Relaxed point defects in Ba3Sc2O5Cu2Te2 (I4/mmm)

Each is one defect in a periodic cell, named by the atoms that it adds and removes. Nearby atoms may have rearranged, and its site needn't be the most stable one. Unless it was free, the lattice is the bulk crystal's, which may come from another functional.

O in place of one Cu atom (Ba15Cu9O26Sc10Te10, charge -1), relaxed in r2SCAN:
70
Lattice="8.4724 4.2362 0 4.2362 -8.4724 0 2.1181 2.1181 -14.5458" pbc="T T T"
Ba 8.452 -4.23 -14.487
O 6.357 -2.154 -14.509
O 10.646 -2.134 -14.518
Ba 4.251 -0.065 -14.477
Ba 8.437 -0.055 -14.492
Ba 12.744 -0.015 -14.489
O 10.512 2.065 -14.515
O 6.355 2.152 -14.517
Ba 8.479 4.211 -14.517
O 10.613 6.264 -14.495
Sc 6.374 -6.389 -12.514
Sc 6.35 -2.127 -12.473
Sc 10.613 -2.115 -12.542
Sc 6.344 2.125 -12.541
Sc 10.561 2.084 -12.54
O 6.366 -4.281 -12.382
O 4.197 -2.14 -12.398
O 8.506 -2.115 -12.396
O 6.34 0.025 -12.402
O 10.587 -4.227 -12.261
O 12.726 -2.114 -12.269
O 10.6 4.198 -12.266
O 10.588 -0.016 -12.233
O 4.244 2.11 -12.239
O 8.452 2.098 -12.246
Ba 8.416 -4.158 -10.594
Ba 4.293 -0.07 -10.578
Ba 8.383 -0.069 -10.578
Ba 12.78 0.076 -10.581
Ba 8.488 4.251 -10.582
O 6.346 -2.08 -10.322
Te 6.38 -6.292 -8.852
Te 10.641 -2.054 -8.822
Te 10.538 2.143 -8.814
Te 6.325 2.202 -8.824
Te 6.357 -2.198 -8.285
Cu 12.792 -2.232 -7.265
Cu 2.12 0.141 -7.265
Cu 6.335 0.158 -7.267
Cu 4.212 1.992 -7.261
Cu 8.41 1.977 -7.257
Cu 10.589 -4.123 -7.181
Cu 4.033 -2.296 -7.167
Cu 8.676 -2.283 -7.177
Cu 10.59 0.075 -7.182
Te 4.252 -4.365 -5.656
Te 8.449 -4.354 -5.66
Te 4.219 -0.085 -5.666
Te 8.462 -0.091 -5.662
Te 8.491 4.133 -5.696
Ba 6.347 -6.412 -3.873
Ba 2.123 -2.201 -3.873
Ba 6.343 -2.197 -3.892
Ba 10.592 -2.192 -3.883
Ba 6.358 2.063 -3.893
O 4.238 -6.414 -2.164
O 6.358 -4.288 -2.165
O 10.609 -4.297 -2.178
O 4.233 -2.163 -2.173
O 8.466 -2.168 -2.222
O 2.12 -0.059 -2.203
O 6.342 -0.053 -2.215
O 4.242 2.08 -2.205
O 8.472 2.06 -2.198
O 10.579 -0.06 -2.149
Sc 4.23 -4.286 -1.918
Sc 8.486 -4.274 -1.943
Sc 8.455 -0.058 -1.935
Sc 4.232 -0.033 -1.936
Sc 8.487 4.176 -1.915

O in place of one Cu atom (Ba15Cu9O26Sc10Te10, charge -3), relaxed in r2SCAN:
70
Lattice="8.4724 4.2362 0 4.2362 -8.4724 0 2.1181 2.1181 -14.5458" pbc="T T T"
O 6.249 -2.132 -14.522
O 10.552 -2.124 -14.535
Ba 4.209 0.009 -14.493
Ba 8.451 -0.019 -14.537
Ba 12.65 -0.03 -14.535
O 2.143 2.11 -14.505
O 6.286 2.095 -14.495
O 10.589 2.19 -14.542
Ba 8.406 4.26 -14.524
Ba 8.463 -4.208 -14.446
Sc 10.574 -2.112 -12.573
Sc 10.552 2.14 -12.581
Sc 6.341 -6.33 -12.518
Sc 6.317 -2.118 -12.547
Sc 6.33 2.103 -12.505
O 8.442 -2.113 -12.378
O 12.685 -2.092 -12.388
O 6.326 -0.015 -12.364
O 10.575 0.024 -12.394
O 8.46 2.118 -12.376
O 6.32 -4.225 -12.323
O 10.579 -4.226 -12.346
O 4.194 -2.091 -12.323
O 4.215 2.117 -12.3
O 10.556 4.246 -12.329
Ba 4.188 -0.001 -10.582
Ba 8.49 -0.049 -10.645
Ba 12.691 0.071 -10.605
Ba 8.448 4.278 -10.63
Ba 8.485 -4.212 -10.443
Te 6.461 2.024 -9.146
Te 6.263 -6.299 -8.964
Te 10.613 -1.956 -8.937
Te 6.28 -2.074 -8.812
Te 10.502 2.204 -8.81
O 8.894 -4.429 -7.911
Cu 10.779 -4.216 -7.437
Cu 12.664 -2.186 -7.357
Cu 6.296 0.159 -7.365
Cu 4.21 2.2 -7.366
Cu 4.155 -2.15 -7.27
Cu 10.631 0.104 -7.274
Cu 2.049 0.227 -7.291
Cu 8.289 2.031 -7.277
Cu 8.273 -2.669 -7.231
Te 8.426 -0.118 -5.789
Te 4.19 0.08 -5.792
Te 4.264 -4.275 -5.735
Te 8.407 4.186 -5.744
Te 8.365 -4.245 -5.077
Ba 2.088 -2.143 -3.959
Ba 6.271 -6.4 -3.883
Ba 6.25 -2.077 -3.908
Ba 10.57 -2.1 -3.917
Ba 6.326 2.088 -3.916
O 4.183 -6.368 -2.187
O 4.172 -2.123 -2.195
O 2.08 -0.031 -2.219
O 6.303 0.008 -2.165
O 10.539 0.012 -2.234
O 8.444 2.128 -2.239
O 10.579 -4.25 -2.105
O 6.267 -4.232 -2.085
O 8.426 -2.081 -2.108
O 4.182 2.083 -2.116
Sc 8.417 -4.235 -2.018
Sc 8.438 0.008 -1.954
Sc 4.188 -4.244 -1.939
Sc 4.178 0.005 -1.908
Sc 8.435 4.226 -1.92

O in place of one Cu atom (Ba15Cu9O26Sc10Te10, charge -2, atomic moments summing to 0.7 μB), loosely relaxed in r2SCAN:
70
Lattice="8.4724 4.2362 0 4.2362 -8.4724 0 2.1181 2.1181 -14.5458" pbc="T T T"
Ba 8.452 -4.221 -14.482
O 10.676 -2.122 -14.531
Ba 4.251 -0.085 -14.477
Ba 8.421 -0.065 -14.507
Ba 12.763 -0.013 -14.481
O 10.466 2.046 -14.524
O 6.359 2.179 -14.527
Ba 8.473 4.211 -14.516
O 10.617 6.223 -14.498
Sc 10.622 -2.105 -12.55
Sc 6.388 -6.409 -12.515
O 6.375 -4.313 -12.463
O 4.174 -2.159 -12.483
Sc 6.35 -2.134 -12.513
O 8.529 -2.115 -12.473
O 6.332 0.04 -12.481
Sc 6.334 2.132 -12.547
Sc 10.547 2.057 -12.544
O 10.582 -4.216 -12.26
O 12.741 -2.122 -12.261
O 10.603 4.172 -12.261
O 10.592 -0.023 -12.211
O 4.245 2.104 -12.229
O 8.436 2.092 -12.237
Ba 4.373 -4.117 -10.567
Ba 8.357 -4.105 -10.583
Ba 4.355 -0.128 -10.578
Ba 8.325 -0.122 -10.576
Ba 8.483 4.241 -10.59
O 6.35 -2.111 -10.533
Te 6.402 -6.33 -8.83
Te 10.645 -2.045 -8.816
Te 10.536 2.107 -8.819
Te 6.309 2.219 -8.824
Te 6.348 -2.165 -8.052
Cu 12.8 -2.215 -7.265
Cu 2.155 0.055 -7.272
Cu 8.404 1.975 -7.267
Cu 10.593 -4.112 -7.183
Cu 10.573 0.068 -7.171
Cu 6.318 0.254 -7.179
Cu 4.219 1.996 -7.237
Cu 3.974 -2.245 -7.071
Cu 8.724 -2.229 -7.074
Te 8.5 4.14 -5.702
Te 4.213 -4.377 -5.615
Te 8.487 -4.374 -5.618
Te 4.193 -0.039 -5.592
Te 8.482 -0.041 -5.598
Ba 6.347 -2.197 -3.955
Ba 6.34 -6.401 -3.872
Ba 2.128 -2.182 -3.86
Ba 10.577 -2.207 -3.873
Ba 6.369 2.07 -3.879
O 4.238 -6.427 -2.166
O 6.366 -4.282 -2.186
O 10.617 -4.298 -2.173
O 4.238 -2.157 -2.192
O 8.457 -2.168 -2.239
O 2.118 -0.052 -2.198
O 6.336 -0.056 -2.233
O 4.243 2.085 -2.203
O 8.474 2.056 -2.191
O 10.569 -0.062 -2.148
Sc 4.229 -4.287 -1.958
Sc 8.488 -4.271 -1.955
Sc 8.446 -0.067 -1.943
Sc 4.232 -0.028 -1.946
Sc 8.491 4.169 -1.911
O 4.248 -4.273 -0.032

O in place of one Sc atom (Ba15Cu10O26Sc9Te10, charge -3), loosely relaxed in r2SCAN:
70
Lattice="8.4724 4.2362 0 4.2362 -8.4724 0 2.1181 2.1181 -14.5458" pbc="T T T"
Ba 8.279 -4.401 -14.409
Ba 12.873 -0.196 -14.409
Ba 4.078 0.198 -14.41
Ba 8.676 4.4 -14.404
Sc 10.494 -2.166 -12.633
Sc 6.313 -2.02 -12.628
Sc 10.644 2.015 -12.623
Sc 6.458 2.164 -12.633
O 6.344 -4.007 -12.478
O 12.479 -2.138 -12.482
O 4.475 2.135 -12.476
O 10.617 4.003 -12.477
O 10.596 -4.238 -12.32
O 4.243 -2.12 -12.307
O 8.415 -2.102 -12.294
O 10.581 -0.065 -12.282
O 6.376 0.062 -12.293
O 8.539 2.1 -12.299
Ba 8.279 -4.414 -10.796
Ba 12.888 -0.206 -10.804
Ba 4.079 0.203 -10.796
Ba 8.68 4.407 -10.797
Ba 8.473 -0.001 -10.684
O 6.368 -6.361 -10.185
Te 10.519 -2.207 -8.951
Te 6.28 -2.061 -8.95
Te 10.687 2.051 -8.931
Te 6.437 2.189 -8.935
Te 6.362 -6.354 -8.211
Cu 8.369 -2.116 -7.376
Cu 10.599 -0.115 -7.378
Cu 6.322 0.065 -7.386
Cu 8.587 2.169 -7.36
Cu 10.578 -4.238 -7.27
Cu 4.253 -2.085 -7.273
Cu 6.334 -3.922 -7.178
Cu 12.395 -2.168 -7.211
Cu 2.104 -0.306 -7.187
Cu 4.558 2.144 -7.19
Te 8.471 0.007 -5.801
Te 4.181 -4.219 -5.71
Te 8.491 -4.201 -5.696
Te 4.257 -0.002 -5.696
Te 8.445 4.205 -5.681
Ba 6.365 -2.111 -3.961
Ba 6.344 -6.345 -3.919
Ba 2.115 -2.115 -3.904
Ba 10.574 -2.116 -3.901
Ba 6.362 2.098 -3.897
O 6.331 -4.215 -2.352
O 4.254 -2.096 -2.351
O 4.232 2.118 -2.361
O 4.229 -6.324 -2.302
O 10.561 -4.246 -2.288
O 8.454 -2.139 -2.345
O 2.145 0.008 -2.3
O 6.38 -0.024 -2.331
O 10.588 0 -2.347
O 8.477 2.082 -2.283
Sc 8.47 4.237 -2.061
Sc 8.439 -4.262 -2.012
Sc 4.212 -4.2 -2.007
Sc 4.264 0.024 -2.013
Sc 8.5 -0.036 -1.991
O 8.478 4.24 -0.189
O 8.344 -4.218 -0.077
O 4.253 -4.107 -0.072
Ba 6.354 -2.117 -0.053
O 8.47 -0.143 -0.062
O 4.352 -0.019 -0.078

O in place of one Sc atom (Ba15Cu10O26Sc9Te10, charge -5), loosely relaxed in r2SCAN:
70
Lattice="8.4724 4.2362 0 4.2362 -8.4724 0 2.1181 2.1181 -14.5458" pbc="T T T"
Ba 8.269 -4.381 -14.429
Ba 12.863 -0.211 -14.395
Ba 4.086 0.222 -14.396
Ba 8.692 4.395 -14.393
O 6.337 -3.967 -12.609
Sc 10.449 -2.189 -12.64
O 12.438 -2.142 -12.615
Sc 6.295 -1.984 -12.646
Sc 10.666 1.979 -12.615
O 4.511 2.147 -12.608
Sc 6.494 2.201 -12.644
O 10.619 3.966 -12.607
O 10.594 -4.231 -12.299
O 4.246 -2.113 -12.311
O 8.382 -2.087 -12.264
O 10.569 -0.096 -12.263
O 6.385 0.096 -12.299
O 8.566 2.089 -12.277
Ba 8.15 -4.526 -10.794
Ba 13.007 -0.323 -10.798
Ba 3.949 0.33 -10.791
Ba 8.808 4.526 -10.785
O 6.36 -6.357 -10.729
Ba 8.472 0.003 -10.669
Te 10.513 -2.217 -8.938
Te 6.27 -2.04 -8.928
Te 10.692 2.041 -8.929
Te 6.438 2.198 -8.914
Te 6.336 -6.351 -7.865
Cu 8.368 -2.136 -7.367
Cu 10.608 -0.119 -7.374
Cu 8.606 2.109 -7.361
Cu 10.585 -4.232 -7.282
Cu 4.244 -2.103 -7.278
Cu 6.333 0.092 -7.344
Cu 6.342 -3.846 -7.091
Cu 12.311 -2.147 -7.089
Cu 2.142 -0.382 -7.094
Cu 4.611 2.126 -7.095
Te 8.486 -0.008 -5.783
Te 4.13 -4.164 -5.637
Te 8.548 -4.16 -5.644
Te 4.313 -0.057 -5.621
Te 8.412 4.142 -5.627
Ba 6.332 -6.338 -4.066
Ba 6.38 -2.124 -3.956
Ba 2.098 -2.105 -3.875
Ba 10.601 -2.105 -3.882
Ba 6.356 2.076 -3.879
O 6.32 -4.223 -2.399
O 4.215 2.119 -2.406
O 4.237 -6.322 -2.3
O 10.552 -4.249 -2.25
O 4.258 -2.084 -2.342
O 8.46 -2.144 -2.341
O 2.149 0.016 -2.293
O 6.395 -0.034 -2.333
O 10.583 0.003 -2.333
O 8.472 2.077 -2.242
Sc 8.473 4.25 -2.071
Sc 8.414 -4.276 -2.023
Sc 4.222 -4.191 -2.029
Sc 4.266 0.033 -2.026
Sc 8.5 -0.049 -1.974
O 8.486 4.251 -0.206
O 8.222 -4.246 -0.093
O 4.275 -4.038 -0.097
O 8.469 -0.241 -0.058
O 4.449 0.023 -0.096
Ba 6.345 -2.107 -0.04

O in place of one Sc atom (Ba15Cu10O26Sc9Te10, charge -4, atomic moments summing to 0.7 μB), relaxed in r2SCAN:
70
Lattice="8.4724 4.2362 0 4.2362 -8.4724 0 2.1181 2.1181 -14.5458" pbc="T T T"
Ba 8.273 -4.392 -14.404
Ba 12.873 -0.208 -14.391
Ba 4.079 0.212 -14.387
Ba 8.694 4.4 -14.385
Sc 10.474 -2.178 -12.631
Sc 6.307 -2.006 -12.633
Sc 10.654 1.998 -12.612
Sc 6.474 2.18 -12.633
O 6.34 -3.99 -12.525
O 12.462 -2.143 -12.54
O 4.491 2.139 -12.525
O 10.618 3.985 -12.52
O 10.596 -4.236 -12.309
O 4.246 -2.12 -12.308
O 8.401 -2.094 -12.275
O 10.573 -0.081 -12.273
O 6.386 0.076 -12.299
O 8.551 2.093 -12.284
Ba 8.227 -4.461 -10.784
Ba 12.929 -0.263 -10.79
Ba 4.033 0.256 -10.784
Ba 8.726 4.455 -10.777
Ba 8.473 0.003 -10.669
O 6.358 -6.362 -10.465
Te 10.509 -2.196 -8.941
Te 6.277 -2.044 -8.932
Te 10.692 2.035 -8.925
Te 6.444 2.19 -8.917
Te 6.346 -6.355 -8.139
Cu 8.367 -2.122 -7.358
Cu 10.602 -0.114 -7.363
Cu 6.334 0.071 -7.364
Cu 8.602 2.098 -7.361
Cu 10.571 -4.221 -7.287
Cu 4.253 -2.088 -7.271
Cu 6.342 -3.916 -7.166
Cu 12.369 -2.125 -7.167
Cu 2.112 -0.314 -7.165
Cu 4.558 2.136 -7.168
Te 8.476 -0.004 -5.784
Te 4.169 -4.189 -5.678
Te 8.51 -4.184 -5.676
Te 4.278 -0.024 -5.668
Te 8.423 4.177 -5.676
Ba 6.338 -6.347 -4
Ba 6.366 -2.115 -3.962
Ba 2.109 -2.106 -3.897
Ba 10.588 -2.116 -3.897
Ba 6.361 2.095 -3.895
O 6.327 -4.221 -2.382
O 4.223 2.12 -2.389
O 4.235 -6.323 -2.305
O 10.558 -4.246 -2.266
O 4.256 -2.09 -2.341
O 8.455 -2.141 -2.34
O 2.148 0.014 -2.3
O 6.387 -0.025 -2.332
O 10.587 0.002 -2.339
O 8.477 2.08 -2.262
Sc 8.475 4.244 -2.066
Sc 8.427 -4.268 -2.014
Sc 4.219 -4.197 -2.016
Sc 4.266 0.032 -2.017
Sc 8.5 -0.042 -1.979
O 8.487 4.247 -0.195
O 8.287 -4.235 -0.08
O 4.271 -4.087 -0.082
O 8.464 -0.177 -0.054
O 4.39 0.005 -0.082
Ba 6.35 -2.111 -0.043

Te in place of one Ba atom (Ba14Cu10O25Sc10Te11, charge +2), loosely relaxed in r2SCAN:
70
Lattice="8.4724 4.2362 0 4.2362 -8.4724 0 2.1181 2.1181 -14.5458" pbc="T T T"
Ba 4.214 -0.028 -14.424
Ba 8.491 0.038 -14.416
Ba 12.683 0.021 -14.422
Ba 8.5 4.223 -14.427
Ba 8.474 -4.232 -14.31
Sc 6.354 -6.346 -12.578
Sc 6.36 -2.108 -12.579
Sc 10.594 -2.118 -12.581
Sc 6.353 2.12 -12.579
Sc 10.592 2.124 -12.554
O 4.242 -2.104 -12.374
O 12.71 -2.115 -12.38
O 6.36 0.006 -12.362
O 10.598 0.002 -12.36
O 8.47 2.114 -12.366
O 10.587 4.245 -12.367
O 6.355 -4.228 -12.345
O 10.592 -4.233 -12.342
O 8.477 -2.107 -12.342
O 4.237 2.126 -12.346
Ba 8.476 -4.217 -10.554
Ba 4.248 0.017 -10.577
Ba 8.485 0.002 -10.552
Ba 12.707 -0.006 -10.58
Ba 8.479 4.246 -10.58
Te 6.365 -6.349 -8.842
Te 6.349 -2.103 -8.825
Te 10.606 -2.115 -8.79
Te 6.376 2.136 -8.813
Te 10.614 2.135 -8.835
Cu 6.379 -4.224 -7.29
Cu 8.468 -2.292 -7.259
Cu 12.752 -2.129 -7.274
Cu 2.039 0.014 -7.284
Cu 6.221 0.005 -7.269
Cu 10.736 0.048 -7.271
Cu 4.253 2.105 -7.278
Cu 8.499 2.241 -7.27
Cu 10.558 -4.24 -7.186
Cu 4.258 -2.187 -7.205
Te 8.47 -0.009 -5.823
Te 4.311 -4.302 -5.657
Te 4.148 0.015 -5.698
Te 8.409 -4.325 -5.627
Te 8.496 4.288 -5.638
Ba 2.115 -2.147 -4.074
Ba 6.349 -2.096 -4.073
Ba 10.573 -2.117 -4.063
Ba 6.349 2.091 -4.068
Te 6.349 -6.358 -3.308
O 4.515 -6.363 -2.421
O 6.342 -4.528 -2.414
O 2.12 0.285 -2.415
O 3.947 2.119 -2.423
O 10.586 -4.242 -2.23
O 4.229 -2.12 -2.235
O 8.37 -2.141 -2.239
O 10.604 -0.103 -2.222
O 6.327 0.092 -2.225
O 8.566 2.132 -2.241
Sc 4.149 -4.179 -2.005
Sc 8.529 -4.158 -2.007
Sc 4.31 -0.06 -2.001
Sc 8.466 -0.003 -1.972
Sc 8.408 4.149 -2.008
O 4.275 -8.446 -0.044
O 4.271 -4.266 -0.043
O 8.431 -4.26 -0.044
O 4.203 0.032 -0.041
O 8.47 0.001 -0.006

Te in place of one Ba atom (Ba14Cu10O25Sc10Te11, charge -2), loosely relaxed in r2SCAN:
70
Lattice="8.4724 4.2362 0 4.2362 -8.4724 0 2.1181 2.1181 -14.5458" pbc="T T T"
O 14.717 -2.17 -14.529
O 6.133 -2.05 -14.482
O 10.759 -1.984 -14.465
Ba 8.457 -0.032 -14.533
O 6.393 1.875 -14.498
Sc 6.328 -6.369 -12.57
Sc 10.596 -2.132 -12.558
Sc 6.352 2.066 -12.565
Sc 10.578 2.099 -12.574
Sc 6.32 -2.131 -12.539
O 6.329 -4.257 -12.297
O 10.592 -4.269 -12.343
O 8.464 -2.143 -12.349
O 10.584 -0.009 -12.254
O 4.22 2.09 -12.324
O 8.469 2.094 -12.295
O 10.576 4.211 -12.313
O 4.197 -2.14 -12.25
O 12.704 -2.141 -12.227
O 6.349 -0.028 -12.224
Ba 8.492 -4.276 -10.654
Ba 8.458 4.204 -10.652
Ba 4.213 -0.004 -10.642
Ba 8.506 -0.031 -10.647
Ba 12.672 -0.021 -10.622
Te 6.357 -2.122 -9.023
Te 6.329 -6.4 -8.947
Te 6.459 2.043 -8.875
Te 10.594 2.14 -8.86
Te 10.594 -2.153 -8.774
Cu 5.979 -4.229 -7.55
Cu 4.265 1.798 -7.548
Cu 11.066 -4.313 -7.368
Cu 8.409 -1.691 -7.449
Cu 12.815 -2.207 -7.262
Cu 4.346 -2.145 -7.305
Cu 6.296 -0.148 -7.304
Cu 2.09 0.031 -7.273
Cu 10.401 0.093 -7.265
Cu 8.58 2.272 -7.174
Te 8.534 -4.167 -6.405
Te 4.086 -4.266 -5.811
Te 4.222 -0.067 -5.766
Te 8.363 0.098 -5.639
Te 8.611 4.329 -5.522
Te 7.226 -5.422 -4.306
Ba 6.313 -2.193 -3.922
Ba 2.131 -2.111 -3.867
Ba 10.554 -2.143 -3.913
Ba 6.239 2.151 -3.902
O 10.557 -4.24 -2.278
O 4.234 -2.162 -2.289
O 8.437 -2.139 -2.272
O 6.326 -0.022 -2.265
O 10.539 -0.016 -2.266
O 8.424 2.1 -2.234
O 4.121 -6.359 -2.017
O 2.102 -0.109 -1.992
Sc 8.429 -0.013 -1.989
Sc 8.482 4.267 -1.975
Sc 4.247 -4.283 -1.901
Sc 8.43 -4.274 -1.891
Sc 4.196 0.002 -1.91
O 6.301 -4.178 -1.678
O 4.318 2.058 -1.699
Ba 6.333 -6.391 -0.102
Ba 2.085 -2.128 -0.021
Ba 10.585 -2.123 -0.025
O 8.459 -0.039 -0.002
Ba 6.354 2.117 -0.01

Te in place of one Ba atom (Ba14Cu10O25Sc10Te11, charge -4), relaxed in r2SCAN:
70
Lattice="8.4724 4.2362 0 4.2362 -8.4724 0 2.1181 2.1181 -14.5458" pbc="T T T"
O 10.81 -2.046 -14.507
O 6.232 -1.834 -14.506
Ba 12.667 0.025 -14.502
O 6.509 2.011 -14.518
O 10.433 6.104 -14.496
Sc 6.334 -6.373 -12.589
Sc 6.339 -2.086 -12.599
Sc 10.62 -2.106 -12.555
Sc 6.365 2.103 -12.571
Sc 10.581 2.125 -12.562
O 6.336 -4.227 -12.366
O 8.476 -2.108 -12.412
O 4.23 2.111 -12.382
O 10.597 -4.239 -12.343
O 4.22 -2.126 -12.287
O 10.592 0.013 -12.294
O 8.48 2.131 -12.298
O 10.58 4.222 -12.255
O 12.713 -2.102 -12.213
O 6.349 0.012 -12.239
Ba 8.454 -4.236 -10.707
Ba 8.479 -0.005 -10.657
Ba 4.213 -0.01 -10.639
Ba 12.727 0.019 -10.577
Ba 8.462 4.251 -10.592
Te 10.585 -2.127 -9.017
Te 6.31 2.08 -9.006
Te 10.564 2.136 -8.981
Te 6.39 -6.34 -8.858
Te 6.421 -2.093 -8.898
Cu 10.295 -4.225 -7.467
Cu 10.263 -0.052 -7.486
Cu 8.404 1.775 -7.459
Cu 4.263 -1.789 -7.415
Cu 6.261 -4.175 -7.282
Cu 8.616 -2.211 -7.28
Cu 2.167 -0.038 -7.297
Cu 6.236 0.017 -7.287
Cu 4.324 2.144 -7.285
Cu 5.249 -6.36 -6.449
Te 3.938 -4.002 -6.104
Te 8.271 3.99 -6.135
Te 8.376 -4.264 -5.719
Te 8.371 -0.111 -5.688
Te 4.197 0.098 -5.672
Ba 10.721 -2.135 -4.052
Te 5.72 -6.333 -3.962
Ba 6.274 -2.274 -3.922
Ba 2.064 -2.004 -3.92
Ba 6.334 2.14 -3.894
O 10.659 -4.186 -2.336
O 4.224 -2.116 -2.33
O 8.521 -2.128 -2.304
O 6.382 -0.059 -2.28
O 10.622 -0.022 -2.318
O 8.468 2.077 -2.289
Sc 8.493 -0.033 -2.026
Sc 4.291 -4.32 -1.928
Sc 8.488 -4.237 -1.94
Sc 4.215 0.014 -1.948
O 4.418 2.124 -1.928
Sc 8.535 4.377 -1.914
O 2.153 -0.158 -1.76
O 6.419 -4.058 -1.745
O 4.137 -6.337 -1.401
Ba 6.449 -6.329 -0.097
Ba 2.094 -2.118 -0.034
Ba 6.346 -2.109 -0.017
O 8.486 -0.003 -0.014
Ba 6.378 2.094 -0.042

Te in place of one Ba atom (Ba14Cu10O25Sc10Te11, charge +1, atomic moments summing to 0.7 μB), loosely relaxed in r2SCAN:
70
Lattice="8.4724 4.2362 0 4.2362 -8.4724 0 2.1181 2.1181 -14.5458" pbc="T T T"
Ba 4.217 -0.005 -14.485
Ba 8.492 0.013 -14.478
Ba 12.705 0.021 -14.485
Ba 8.481 4.224 -14.488
Ba 8.475 -4.229 -14.27
Sc 6.348 -6.354 -12.589
Sc 6.352 -2.096 -12.581
Sc 10.607 -2.104 -12.582
Sc 6.366 2.112 -12.582
Sc 10.595 2.127 -12.576
O 4.242 -2.1 -12.368
O 12.714 -2.109 -12.364
O 10.603 0.008 -12.352
O 8.476 2.12 -12.36
O 10.589 4.246 -12.361
O 6.358 -4.226 -12.345
O 10.598 -4.23 -12.347
O 8.481 -2.107 -12.343
O 6.364 0.008 -12.346
O 4.239 2.129 -12.348
Ba 8.487 -4.22 -10.557
Ba 4.249 0.018 -10.592
Ba 8.491 0.009 -10.57
Ba 12.713 0.012 -10.59
Ba 8.483 4.247 -10.592
Te 6.372 -6.329 -8.85
Te 6.361 -2.097 -8.838
Te 10.615 -2.111 -8.809
Te 6.387 2.138 -8.833
Te 10.625 2.156 -8.824
Cu 6.366 -4.215 -7.288
Cu 8.486 -2.293 -7.268
Cu 12.742 -2.156 -7.286
Cu 6.197 0.002 -7.271
Cu 2.005 0.076 -7.285
Cu 10.725 0.05 -7.269
Cu 4.288 2.069 -7.291
Cu 8.501 2.24 -7.265
Cu 10.553 -4.235 -7.188
Cu 4.282 -2.181 -7.185
Te 8.457 -0.02 -5.848
Te 4.307 -4.325 -5.677
Te 8.403 -4.338 -5.659
Te 4.126 0.008 -5.706
Te 8.477 4.281 -5.647
Ba 2.09 -2.145 -4.061
Ba 6.362 -2.113 -4.058
Ba 10.562 -2.112 -4.053
Ba 6.347 2.077 -4.054
Te 6.345 -6.363 -3.04
O 4.307 -6.364 -2.385
O 6.344 -4.324 -2.38
O 2.116 0.071 -2.384
O 4.149 2.115 -2.377
O 10.583 -4.246 -2.236
O 4.226 -2.124 -2.246
O 8.431 -2.129 -2.247
O 6.341 0.024 -2.236
O 10.59 -0.043 -2.234
O 8.5 2.112 -2.247
Sc 4.155 -4.178 -2.004
Sc 8.529 -4.164 -2.005
Sc 4.304 -0.067 -2.003
Sc 8.465 -0.008 -1.986
Sc 8.404 4.15 -2.016
O 4.251 -4.246 -0.034
O 8.455 -4.239 -0.034
O 0.016 0.007 -0.043
O 4.224 0.011 -0.034
O 8.47 0.002 -0.016

Te in place of one Ba atom (Ba14Cu10O25Sc10Te11, charge -3, atomic moments summing to 0.7 μB), relaxed in r2SCAN:
70
Lattice="8.4724 4.2362 0 4.2362 -8.4724 0 2.1181 2.1181 -14.5458" pbc="T T T"
O 10.791 -2.055 -14.509
O 6.23 -1.841 -14.506
Ba 12.674 0.018 -14.506
O 6.491 2.014 -14.522
O 10.44 6.104 -14.5
Sc 6.336 -6.377 -12.587
Sc 6.342 -2.084 -12.593
Sc 10.621 -2.108 -12.555
Sc 6.369 2.103 -12.571
Sc 10.588 2.126 -12.568
O 6.341 -4.229 -12.368
O 8.478 -2.107 -12.405
O 4.233 2.108 -12.372
O 10.604 -4.241 -12.335
O 4.226 -2.121 -12.282
O 10.6 0.014 -12.295
O 8.485 2.133 -12.297
O 12.717 -2.109 -12.216
O 6.356 0.014 -12.233
O 10.588 4.222 -12.245
Ba 8.464 -4.233 -10.707
Ba 8.49 0.003 -10.66
Ba 4.227 -0.008 -10.639
Ba 12.734 0.017 -10.597
Ba 8.477 4.242 -10.597
Te 10.606 -2.122 -9.004
Te 6.329 2.087 -8.969
Te 6.396 -6.334 -8.85
Te 6.441 -2.085 -8.902
Te 10.597 2.131 -8.949
Cu 10.326 -4.205 -7.456
Cu 10.28 -0.057 -7.483
Cu 8.443 1.805 -7.454
Cu 4.308 -1.841 -7.407
Cu 6.295 -4.151 -7.297
Cu 8.63 -2.203 -7.276
Cu 2.153 -0.03 -7.314
Cu 6.237 0.012 -7.282
Cu 4.334 2.141 -7.281
Cu 5.168 -6.347 -6.502
Te 3.97 -4.051 -6.075
Te 8.292 4.027 -6.09
Te 8.386 -4.267 -5.72
Te 8.374 -0.086 -5.694
Te 4.18 0.075 -5.686
Te 5.66 -6.301 -4.011
Ba 10.663 -2.133 -4.009
Ba 6.284 -2.266 -3.916
Ba 2.064 -2.021 -3.908
Ba 6.319 2.131 -3.89
O 10.641 -4.195 -2.328
O 4.219 -2.121 -2.328
O 8.5 -2.128 -2.296
O 6.372 -0.053 -2.282
O 10.608 -0.021 -2.316
O 8.461 2.085 -2.291
Sc 4.213 0.011 -1.95
Sc 8.482 -0.028 -2.016
O 4.379 2.119 -1.966
Sc 4.275 -4.307 -1.92
Sc 8.476 -4.246 -1.938
Sc 8.518 4.347 -1.912
O 6.401 -4.09 -1.779
O 2.14 -0.134 -1.821
O 4.15 -6.344 -1.443
Ba 6.431 -6.335 -0.077
Ba 2.097 -2.106 -0.032
Ba 6.346 -2.119 -0.018
O 8.484 0.004 -0.013
Ba 6.364 2.095 -0.036
